Relaxed crystal structures

SnPS3 (Pc), relaxed in PBE:
{"group": "Pc", "cell": {"a": 6.666, "b": 7.7, "c": 11.909, "beta": 123.89}, "sites": [["Sn", "2a", 0, 0.1003, 0], ["Sn", "2a", 0.4529, 0.3679, 0.5094], ["P", "2a", 0.0701, 0.3644, 0.6375], ["P", "2a", 0.3237, 0.1493, 0.7686], ["S", "2a", 0.1028, 0.0475, 0.252], ["S", "2a", 0.2961, 0.4492, 0.1445], ["S", "2a", 0.4768, 0.0732, 0.6663], ["S", "2a", 0.5544, 0.239, 0.9587], ["S", "2a", 0.8441, 0.2507, 0.453], ["S", "2a", 0.8978, 0.4533, 0.7239]]}

HfSnS3 (Pnma), relaxed in PBE:
{"group": "Pnma", "cell": {"a": 9.546, "b": 3.722, "c": 14.283}, "sites": [["Hf", "4c", 0.1549, 0.25, 0.0493], ["Sn", "4c", 0.4407, 0.75, 0.1674], ["S", "4c", 0.9856, 0.75, 0.1045], ["S", "4c", 0.3192, 0.75, 0.9953], ["S", "4c", 0.2599, 0.25, 0.2122]]}

La2SnS5 (Pbam), relaxed in PBE:
{"group": "Pbam", "cell": {"a": 11.372, "b": 7.948, "c": 4.048}, "sites": [["La", "4h", 0.3313, 0.0745, 0.5], ["Sn", "2a", 0, 0, 0], ["S", "2c", 0, 0.5, 0], ["S", "4g", 0.2966, 0.356, 0], ["S", "4h", 0.069, 0.1901, 0.5]]}

Hf5Sn2S12 (C2/m), relaxed in PBE:
{"group": "C2/m", "cell": {"a": 15.511, "b": 11.12, "c": 6.398, "beta": 113.45}, "sites": [["Hf", "4g", 0, 0.332, 0], ["Hf", "4h", 0, 0.1644, 0.5], ["Hf", "2d", 0, 0.5, 0.5], ["Sn", "4i", 0.1938, 0, 0.1834], ["S", "4i", 0.1061, 0, 0.469], ["S", "8j", 0.1004, 0.3342, 0.4283], ["S", "8j", 0.1042, 0.1817, 0.9226], ["S", "4i", 0.0998, 0.5, 0.927]]}

La2SnO2S3 (C2/m), relaxed in PBE:
{"group": "C2/m", "cell": {"a": 23.23, "b": 4.013, "c": 8.087, "beta": 98.91}, "sites": [["La", "4i", 0.699, 0, 0.3475], ["La", "4i", 0.6916, 0, 0.8534], ["O", "4i", 0.7564, 0, 0.1217], ["O", "4i", 0.7443, 0, 0.6285], ["Sn", "4i", 0.0558, 0, 0.2787], ["S", "4i", 0.127, 0, 0.0856], ["S", "4i", 0.1247, 0, 0.5356], ["S", "4i", 0.4923, 0, 0.2448]]}

Hf2SnS6 (P-31m), relaxed in PBE:
{"group": "P-31m", "cell": {"a": 6.372, "c": 6.993}, "sites": [["Sn", "1a", 0, 0, 0], ["Hf", "2c", "1/3", "2/3", 0], ["S", "6k", 0.3369, 0, 0.2088]]}

Hf2SnS6 (P-3m1), no spin, relaxed in PBE:
{"group": "P-3m1", "cell": {"a": 3.668, "c": 20.691}, "sites": [["Sn", "1a", 0, 0, 0], ["Hf", "2c", 0, 0, 0.3347], ["S", "2d", "1/3", "2/3", 0.072], ["S", "2d", "1/3", "2/3", 0.4042], ["S", "2d", "1/3", "2/3", 0.7349]]}

Hf2SnS5 (P3m1), relaxed in PBE:
{"group": "P3m1", "cell": {"a": 3.671, "c": 19.602}, "sites": [["Hf", "1a", 0, 0, 0], ["S", "1b", "1/3", "2/3", 0.9269], ["S", "1c", "2/3", "1/3", 0.0736], ["Sn", "1a", 0, 0, 0.2859], ["S", "1b", "1/3", "2/3", 0.3622], ["S", "1c", "2/3", "1/3", 0.5725], ["Hf", "1b", "1/3", "2/3", 0.6456], ["S", "1a", 0, 0, 0.7192]]}

Hf5Sn2S12 (P-3m1), no spin, relaxed in PBE:
{"group": "P-3m1", "cell": {"a": 3.669, "c": 45.6}, "sites": [["Sn", "2d", "1/3", "2/3", 0.0461], ["S", "2c", 0, 0, 0.0788], ["S", "2d", "1/3", "2/3", 0.1683], ["Hf", "2c", 0, 0, 0.1998], ["S", "2d", "2/3", "1/3", 0.2314], ["S", "2d", "1/3", "2/3", 0.3183], ["Hf", "2c", 0, 0, 0.3498], ["S", "2d", "2/3", "1/3", 0.3814], ["S", "2d", "1/3", "2/3", 0.4684], ["Hf", "1b", 0, 0, 0.5]]}

Zr5Sn2S12 (P-3m1), relaxed in PBE:
{"group": "P-3m1", "cell": {"a": 3.699, "c": 44.988}, "sites": [["Sn", "2d", "1/3", "2/3", 0.0451], ["S", "2c", 0, 0, 0.078], ["S", "2d", "1/3", "2/3", 0.1675], ["Zr", "2c", 0, 0, 0.1995], ["S", "2d", "2/3", "1/3", 0.2316], ["S", "2d", "1/3", "2/3", 0.3177], ["Zr", "2c", 0, 0, 0.3498], ["S", "2d", "2/3", "1/3", 0.3818], ["S", "2d", "1/3", "2/3", 0.468], ["Zr", "1b", 0, 0, 0.5]]}

Hf5Sn2S12 (C2/m), no spin, relaxed in PBE:
{"group": "C2/m", "cell": {"a": 19.053, "b": 3.676, "c": 16.96, "beta": 99.25}, "sites": [["Hf", "4i", 0.3268, 0, 0.0541], ["Hf", "2c", 0, 0, 0.5], ["Hf", "4i", 0.3331, 0, 0.4993], ["Sn", "4i", 0.9804, 0, 0.1552], ["S", "4i", 0.7442, 0, 0.089], ["S", "4i", 0.9072, 0, 1.0117], ["S", "4i", 0.3964, 0, 0.1957], ["S", "4i", 0.5433, 0, 0.4141], ["S", "4i", 0.2097, 0, 0.4142], ["S", "4i", 0.8767, 0, 0.4141]]}

Hf2SnS5 (C2/m), no spin, relaxed in PBE:
{"group": "C2/m", "cell": {"a": 18.863, "b": 3.68, "c": 14.228, "beta": 99.27}, "sites": [["Hf", "2a", 0, 0, 0], ["Hf", "2c", 0, 0, 0.5], ["Hf", "4i", 0.3334, 0, 0.5013], ["Sn", "4i", 0.3641, 0, 0.1068], ["S", "4i", 0.1391, 0, 0.0221], ["S", "4i", 0.5041, 0, 0.1266], ["S", "4i", 0.0986, 0, 0.3967], ["S", "4i", 0.4321, 0, 0.3973], ["S", "4i", 0.766, 0, 0.3973]]}

Hf2SnS6 (P-3m1), relaxed in PBE:
{"group": "P-3m1", "cell": {"a": 3.668, "c": 20.718}, "sites": [["Sn", "1a", 0, 0, 0], ["Hf", "2c", 0, 0, 0.3347], ["S", "2d", "1/3", "2/3", 0.0719], ["S", "2d", "1/3", "2/3", 0.4042], ["S", "2d", "1/3", "2/3", 0.7348]]}
